Relaxed structures: Pm-3m ScPd3(110) on Pnma Sb2S3(100)

2 cells of ScPd3(110) on 1 of Sb2S3(100), with [001] along [010]; the film is strained by +0.0% and −3.2% in the plane and +1.9% along its normal. The learned potential PET-MAD placed the film on the substrate, for up to three pairs of terminations. DFT then relaxed up to 6 Å on each side of the interface, with the rest of the substrate held and the rest of the film rigid, and the same atoms of each slab alone.

The interface (30 Pd, 24 S, 16 Sb and 10 Sc atoms), relaxed in r2SCAN+rVV10:
80
Lattice="3.8389 0 0 0 11.2201 0 0 0 50.4" pbc="T T F"
S 0.951 2.081 7.519
Sb 2.872 0.428 8.208
S 2.871 4.945 8.259
S 0.956 9.772 9.335
Sb 0.952 3.829 9.447
Sb 2.875 7.598 10.196
S 2.874 1.307 10.479
S 0.954 6.249 11.23
Sb 0.949 10.801 11.571
S 2.873 9.023 12.247
S 0.96 3.47 13.249
Sb 2.879 5.224 13.901
S 2.879 0.681 14.173
S 0.96 6.979 15.022
Sb 0.96 1.948 15.267
Sb 2.879 9.272 15.922
S 2.879 4.241 16.167
S 0.96 10.539 17.016
Sb 0.96 5.997 17.288
S 2.879 7.751 17.94
S 0.96 2.14 18.971
Sb 2.879 0.387 19.623
S 2.879 4.929 19.895
S 0.96 9.851 20.743
Sb 0.96 3.662 20.988
Sb 2.879 7.558 21.644
S 2.879 1.369 21.889
S 0.96 6.291 22.737
Sb 0.96 10.834 23.009
S 2.879 9.08 23.661
S 0.991 3.425 24.547
Sb 2.953 5.263 25.315
S 2.906 0.499 25.781
S 0.999 6.771 26.41
Sb 0.993 2.196 26.664
Sb 0.98 9.888 26.809
S 2.911 3.899 27.567
S 2.902 8.844 28.173
Sb 0.989 6.15 28.91
S 0.986 0.331 29.092
Pd 2.907 1.723 30.067
Pd 2.908 7.378 30.112
Sc 2.909 4.354 30.202
Sc 2.906 10.185 30.293
Pd 0.989 3.1 31.565
Pd 0.989 5.923 31.645
Pd 0.988 8.72 31.64
Pd 0.988 0.352 31.677
Pd 2.908 4.515 32.991
Pd 2.907 10.132 33.04
Sc 2.908 1.75 33.116
Sc 2.908 7.326 33.117
Pd 0.988 0.317 34.457
Pd 0.988 3.133 34.451
Pd 0.989 5.911 34.466
Pd 0.988 8.741 34.472
Pd 2.908 1.721 35.887
Sc 2.908 4.526 35.887
Pd 2.908 7.331 35.887
Sc 2.908 10.136 35.887
Pd 0.988 0.319 37.316
Pd 0.988 3.124 37.316
Pd 0.988 5.929 37.316
Pd 0.988 8.734 37.316
Sc 2.91 1.723 38.734
Pd 2.909 4.529 38.712
Sc 2.91 7.333 38.734
Pd 2.909 10.139 38.712
Pd 0.989 0.32 40.118
Pd 0.99 3.128 40.117
Pd 0.989 5.93 40.118
Pd 0.99 8.738 40.117
Pd 2.91 1.726 41.524
Pd 2.91 7.335 41.524
Sc 2.91 4.53 41.576
Sc 2.91 10.14 41.576
Pd 0.989 0.303 42.896
Pd 0.99 3.143 42.898
Pd 0.989 5.913 42.896
Pd 0.99 8.753 42.898

The strained slab of Pm-3m ScPd3(110) alone (30 Pd and 10 Sc atoms), relaxed in r2SCAN+rVV10:
40
Lattice="3.8389 0 0 0 11.2201 0 0 0 25.92" pbc="T T F"
Pd 2.908 1.736 6.631
Pd 2.908 7.346 6.631
Sc 2.908 4.542 6.77
Sc 2.908 10.152 6.77
Pd 0.989 0.331 7.925
Pd 0.989 3.142 7.925
Pd 0.989 5.941 7.925
Pd 0.989 8.752 7.925
Pd 2.908 4.541 9.403
Pd 2.908 10.151 9.403
Sc 2.908 1.736 9.462
Sc 2.908 7.346 9.462
Pd 0.988 0.33 10.828
Pd 0.988 3.141 10.828
Pd 0.988 5.94 10.828
Pd 0.988 8.751 10.828
Pd 2.908 1.736 12.257
Sc 2.908 4.54 12.257
Pd 2.908 7.345 12.257
Sc 2.908 10.151 12.257
Pd 0.988 0.333 13.685
Pd 0.988 3.138 13.685
Pd 0.988 5.943 13.685
Pd 0.988 8.748 13.685
Sc 2.91 1.737 15.104
Pd 2.909 4.543 15.081
Sc 2.91 7.347 15.104
Pd 2.909 10.153 15.081
Pd 0.989 0.334 16.487
Pd 0.99 3.142 16.487
Pd 0.989 5.944 16.487
Pd 0.99 8.752 16.487
Pd 2.91 1.74 17.893
Sc 2.91 4.544 17.945
Pd 2.91 7.35 17.893
Sc 2.91 10.154 17.945
Pd 0.989 0.317 19.265
Pd 0.99 3.157 19.267
Pd 0.989 5.927 19.265
Pd 0.99 8.767 19.267

The interface (30 Pd, 24 S, 16 Sb and 10 Sc atoms), relaxed in r2SCAN+rVV10:
80
Lattice="3.8389 0 0 0 11.2201 0 0 0 50.4" pbc="T T F"
S 0.951 2.081 7.271
Sb 2.872 0.428 7.961
S 2.871 4.945 8.012
S 0.956 9.772 9.088
Sb 0.952 3.829 9.199
Sb 2.875 7.598 9.949
S 2.874 1.307 10.231
S 0.954 6.249 10.983
Sb 0.949 10.801 11.324
S 2.873 9.023 12
S 0.96 3.47 13.002
Sb 2.879 5.224 13.654
S 2.879 0.681 13.926
S 0.96 6.979 14.774
Sb 0.96 1.948 15.019
Sb 2.879 9.272 15.675
S 2.879 4.241 15.92
S 0.96 10.539 16.768
Sb 0.96 5.997 17.04
S 2.879 7.751 17.693
S 0.96 2.14 18.723
Sb 2.879 0.387 19.376
S 2.879 4.929 19.648
S 0.96 9.851 20.496
Sb 0.96 3.662 20.741
Sb 2.879 7.558 21.397
S 2.879 1.369 21.641
S 0.96 6.291 22.49
Sb 0.96 10.834 22.762
S 2.879 9.08 23.414
S 0.816 3.648 24.372
S 2.808 0.658 25.289
Sb 2.515 5.458 25.328
Sb 0.831 2.256 26.367
S 0.774 6.811 26.652
Sb 3.003 10.169 27.079
S 2.695 3.881 27.368
S 1.486 0.246 28.569
Sb 0.307 5.762 29.044
S 0.183 8.6 29.516
Pd 2.157 4.268 30.265
Pd 2.208 7.133 30.334
Pd 2.132 1.532 30.453
Pd 2.108 9.967 30.494
Pd 0.262 5.706 31.802
Pd 0.223 0.11 31.87
Sc 0.252 2.88 31.861
Sc 0.24 8.566 32.056
Pd 2.159 1.528 33.241
Pd 2.171 4.324 33.199
Pd 2.169 7.084 33.267
Pd 2.159 9.939 33.322
Sc 0.24 0.133 34.722
Pd 0.243 2.926 34.658
Sc 0.245 5.694 34.734
Pd 0.243 8.506 34.724
Pd 2.162 1.508 36.103
Pd 2.162 4.313 36.103
Pd 2.162 7.118 36.103
Pd 2.162 9.923 36.103
Pd 0.243 0.105 37.532
Sc 0.243 2.91 37.532
Pd 0.243 5.715 37.532
Sc 0.243 8.52 37.532
Pd 2.162 1.506 38.944
Pd 2.162 4.316 38.943
Pd 2.162 7.116 38.944
Pd 2.162 9.926 38.943
Sc 0.243 0.107 40.354
Pd 0.243 2.914 40.371
Sc 0.243 5.717 40.354
Pd 0.243 8.524 40.371
Pd 2.164 1.518 41.833
Pd 2.163 4.307 41.831
Pd 2.164 7.128 41.833
Pd 2.163 9.917 41.831
Sc 0.246 2.915 43.034
Sc 0.246 8.525 43.034
Pd 0.244 0.105 43.136
Pd 0.244 5.715 43.136

The strained slab of Pm-3m ScPd3(110) alone (30 Pd and 10 Sc atoms), relaxed in r2SCAN+rVV10:
40
Lattice="3.8389 0 0 0 11.2201 0 0 0 25.92" pbc="T T F"
Pd 2.15 1.526 6.651
Pd 2.15 4.287 6.652
Pd 2.15 7.136 6.651
Pd 2.15 9.897 6.652
Pd 0.23 0.101 8.003
Sc 0.23 2.906 7.967
Pd 0.23 5.711 8.003
Sc 0.23 8.516 7.967
Pd 2.15 1.505 9.416
Pd 2.15 4.307 9.416
Pd 2.15 7.114 9.416
Pd 2.15 9.917 9.416
Sc 0.23 0.101 10.821
Pd 0.23 2.906 10.831
Sc 0.23 5.711 10.821
Pd 0.23 8.516 10.831
Pd 2.149 1.503 12.234
Pd 2.149 4.308 12.234
Pd 2.149 7.113 12.234
Pd 2.149 9.918 12.234
Pd 0.23 0.1 13.663
Sc 0.23 2.905 13.663
Pd 0.23 5.71 13.663
Sc 0.23 8.515 13.663
Pd 2.149 1.501 15.075
Pd 2.149 4.311 15.075
Pd 2.149 7.111 15.075
Pd 2.149 9.921 15.075
Sc 0.23 0.102 16.485
Pd 0.23 2.909 16.503
Sc 0.23 5.712 16.485
Pd 0.23 8.519 16.503
Pd 2.151 1.513 17.964
Pd 2.15 4.302 17.963
Pd 2.151 7.123 17.964
Pd 2.15 9.912 17.963
Sc 0.233 2.91 19.166
Sc 0.233 8.52 19.166
Pd 0.231 0.1 19.267
Pd 0.231 5.71 19.267

The interface (30 Pd, 24 S, 16 Sb and 10 Sc atoms), relaxed in r2SCAN+rVV10:
80
Lattice="3.8389 0 0 0 11.2201 0 0 0 50.4" pbc="T T F"
S 0.951 2.081 6.864
Sb 2.872 0.428 7.553
S 2.871 4.945 7.604
S 0.956 9.772 8.68
Sb 0.952 3.829 8.792
Sb 2.875 7.598 9.541
S 2.874 1.307 9.824
S 0.954 6.249 10.575
Sb 0.949 10.801 10.916
S 2.873 9.023 11.592
S 0.96 3.47 12.594
Sb 2.879 5.224 13.246
S 2.879 0.681 13.518
S 0.96 6.979 14.367
Sb 0.96 1.948 14.611
Sb 2.879 9.272 15.267
S 2.879 4.241 15.512
S 0.96 10.539 16.361
Sb 0.96 5.997 16.632
S 2.879 7.751 17.285
S 0.96 2.14 18.316
Sb 2.879 0.387 18.968
S 2.879 4.929 19.24
S 0.96 9.851 20.088
Sb 0.96 3.662 20.333
Sb 2.879 7.558 20.989
S 2.879 1.369 21.234
S 0.96 6.291 22.082
Sb 0.96 10.834 22.354
S 2.879 9.08 23.006
S 0.789 3.382 23.878
Sb 2.565 5.273 24.531
S 2.724 0.481 25.052
S 0.791 6.828 25.779
Sb 0.8 1.948 25.891
S 2.692 4.069 26.693
Sb 0.777 5.604 27.935
Sb 2.537 10.501 28.092
S 2.688 7.131 28.936
S 2.553 1.574 28.989
Pd 0.619 9.562 29.596
Pd 0.641 3.747 29.694
Sc 2.566 5.447 30.979
Pd 2.536 8.3 31.01
Sc 2.547 11.189 31.096
Pd 2.557 2.653 31.184
Pd 0.629 6.902 32.417
Pd 0.631 9.708 32.411
Pd 0.63 1.29 32.539
Pd 0.633 4.12 32.454
Pd 2.548 5.514 33.834
Sc 2.547 8.306 33.921
Pd 2.547 11.088 33.876
Sc 2.548 2.71 33.979
Pd 0.627 1.272 35.32
Pd 0.627 4.117 35.297
Pd 0.627 6.895 35.283
Pd 0.626 9.701 35.287
Pd 2.546 2.688 36.721
Sc 2.546 5.493 36.721
Pd 2.546 8.298 36.721
Sc 2.546 11.103 36.721
Pd 0.626 1.286 38.15
Pd 0.626 4.091 38.15
Pd 0.626 6.896 38.15
Pd 0.626 9.701 38.15
Sc 2.548 2.691 39.562
Pd 2.547 5.506 39.563
Sc 2.548 8.301 39.562
Pd 2.547 11.116 39.563
Pd 0.628 1.267 40.994
Pd 0.628 4.086 40.958
Pd 0.628 6.877 40.994
Pd 0.628 9.696 40.958
Pd 2.548 2.641 42.335
Pd 2.548 8.251 42.335
Sc 2.549 5.512 42.385
Sc 2.549 11.122 42.385
Pd 0.627 4.101 43.653
Pd 0.627 9.712 43.653

The strained slab of Pm-3m ScPd3(110) alone (30 Pd and 10 Sc atoms), relaxed in r2SCAN+rVV10:
40
Lattice="3.8389 0 0 0 11.2201 0 0 0 26.88" pbc="T T F"
Pd 0.567 4.203 6.498
Pd 0.567 9.812 6.498
Pd 2.486 2.696 7.772
Sc 2.486 5.592 7.804
Pd 2.486 8.306 7.772
Sc 2.486 11.202 7.804
Pd 0.567 1.308 9.157
Pd 0.567 4.104 9.171
Pd 0.567 6.919 9.157
Pd 0.567 9.714 9.171
Sc 2.486 2.722 10.63
Pd 2.486 5.529 10.585
Sc 2.486 8.332 10.63
Pd 2.486 11.139 10.585
Pd 0.567 1.312 12.011
Pd 0.567 4.125 12.003
Pd 0.567 6.922 12.011
Pd 0.567 9.735 12.003
Pd 2.486 2.717 13.432
Sc 2.486 5.522 13.432
Pd 2.486 8.327 13.432
Sc 2.486 11.132 13.432
Pd 0.567 1.315 14.861
Pd 0.567 4.12 14.861
Pd 0.567 6.925 14.861
Pd 0.567 9.73 14.861
Sc 2.488 2.72 16.274
Pd 2.487 5.535 16.274
Sc 2.488 8.33 16.274
Pd 2.487 11.145 16.274
Pd 0.568 1.296 17.706
Pd 0.568 4.115 17.67
Pd 0.568 6.906 17.706
Pd 0.568 9.725 17.67
Pd 2.488 2.67 19.046
Pd 2.488 8.28 19.046
Sc 2.49 5.541 19.096
Sc 2.49 11.151 19.096
Pd 0.568 4.13 20.364
Pd 0.568 9.741 20.364
